Relaxed point defects in La4ZrN5 (I4)

Each is one defect in a periodic cell, named by the atoms that it adds and removes. Nearby atoms may have rearranged, and its site needn't be the most stable one. Unless it was free, the lattice is the bulk crystal's, which may come from another functional.

One interstitial He atom (HeLa8N10Zr2), relaxed in r2SCAN with the lattice free:
21
Lattice="4.0705 -4.0632 2.6495 -0.0089 8.1168 -0.001 -8.1326 0.0082 5.2986" pbc="T T T"
N -0.036 0.006 0.303
He -0.028 4.047 1.276
Zr -0.013 -0.012 2.382
La 3.108 1.671 2.546
N 2.127 -0.745 2.556
N -2.245 0.759 2.59
N 0.723 2.131 2.645
N -0.779 5.984 2.64
La -3.22 6.479 2.597
La -1.694 3.163 2.687
La 1.639 4.983 2.655
N -4.085 4.037 2.976
Zr -4.106 4.052 5.036
La -0.871 -2.451 5.228
La -7.256 2.38 5.174
N -1.899 3.287 5.238
N -6.233 4.777 5.214
N -3.341 -1.891 5.263
La -5.72 -0.898 5.255
La -2.464 0.835 5.284
N -4.848 1.85 5.257
